Relaxed structures: P-3m1 TiTe2(0001) on R-3m Bi2Te3(0001)

4 cells of TiTe2(0001) on 3 of Bi2Te3(0001), with [2-1-10] along [10-10]; the film is strained by +0.6% and +0.6% in the plane and −0.4% along its normal. The learned potential PET-MAD placed the film on the substrate, for up to three pairs of terminations. DFT then relaxed up to 6 Å on each side of the interface, with the rest of the substrate held and the rest of the film rigid, and the same atoms of each slab alone.

The interface (18 Bi, 43 Te and 8 Ti atoms), relaxed in r2SCAN+rVV10:
69
Lattice="0 7.6092 0 -6.5898 -3.8046 0 0 0 56" pbc="T T F"
Te -6.583 -3.8 7.01
Te -4.386 0.005 7.01
Te -2.189 3.81 7.01
Bi -4.386 -2.531 8.717
Bi -6.583 1.273 8.717
Bi -2.19 1.273 8.717
Te -6.586 -1.264 10.781
Te -2.193 -1.264 10.781
Te -4.39 2.54 10.781
Bi -4.393 0 12.818
Bi 0 0 12.818
Bi -2.197 3.805 12.818
Te -4.393 -2.536 14.537
Te -2.197 1.268 14.537
Te 0 5.073 14.537
Te -2.197 -1.268 17.549
Te -4.393 2.536 17.549
Te 0 2.536 17.549
Bi -4.393 0 19.268
Bi 0 0 19.268
Bi -2.197 3.805 19.268
Te -4.393 -2.536 21.306
Te -2.197 1.268 21.306
Te 0 5.073 21.306
Bi -2.197 -1.268 23.345
Bi -4.393 2.536 23.345
Bi 0 2.536 23.345
Te -4.393 0 25.064
Te 0 0 25.064
Te -2.197 3.805 25.064
Te -4.393 -2.536 28.076
Te -2.197 1.268 28.076
Te 0 5.073 28.076
Bi -2.197 -1.268 29.795
Bi -4.393 2.536 29.795
Bi 0 2.536 29.795
Te -4.396 0.007 31.834
Te -2.186 3.803 31.831
Te -0.013 7.6 31.827
Bi -4.407 5.064 33.845
Bi -6.582 1.261 33.88
Bi -2.202 1.278 33.874
Te -2.232 -1.278 35.544
Te -6.568 -1.28 35.582
Te -4.387 2.552 35.592
Te -4.846 0.707 39.068
Te -1.564 2.62 39.079
Te -4.846 4.527 39.066
Te -1.534 6.424 39.121
Ti -5.952 -1.186 40.778
Ti -2.657 0.718 40.776
Ti -5.915 2.627 40.78
Ti -2.642 4.53 40.776
Te -3.748 -1.181 42.463
Te -0.447 0.721 42.461
Te -3.741 2.622 42.471
Te -0.449 4.524 42.461
Te -4.835 0.736 45.715
Te -1.54 2.638 45.715
Te -4.835 4.541 45.715
Te -1.54 6.443 45.715
Ti -5.934 -1.18 47.411
Ti -2.639 0.722 47.411
Ti -5.934 2.624 47.411
Ti -2.639 4.527 47.411
Te -3.739 -1.17 49.114
Te -0.444 0.732 49.114
Te -3.739 2.635 49.114
Te -0.444 4.537 49.114

The strained slab of P-3m1 TiTe2(0001) alone (16 Te and 8 Ti atoms), relaxed in r2SCAN+rVV10:
24
Lattice="0 7.6092 0 -6.5898 -3.8046 0 0 0 23.04" pbc="T T F"
Te -4.853 0.716 6.512
Te -1.558 2.618 6.512
Te -4.853 4.521 6.512
Te -1.558 6.423 6.512
Ti -5.947 -1.181 8.214
Ti -2.652 0.721 8.214
Ti -5.947 2.623 8.214
Ti -2.652 4.526 8.214
Te -3.752 -1.182 9.895
Te -0.457 0.72 9.895
Te -3.752 2.622 9.895
Te -0.457 4.524 9.895
Te -4.842 0.726 13.09
Te -1.547 2.629 13.09
Te -4.842 4.531 13.09
Te -1.547 6.433 13.09
Ti -5.941 -1.19 14.786
Ti -2.646 0.713 14.786
Ti -5.941 2.615 14.786
Ti -2.646 4.517 14.786
Te -3.746 -1.179 16.488
Te -0.451 0.723 16.488
Te -3.746 2.625 16.488
Te -0.451 4.527 16.488
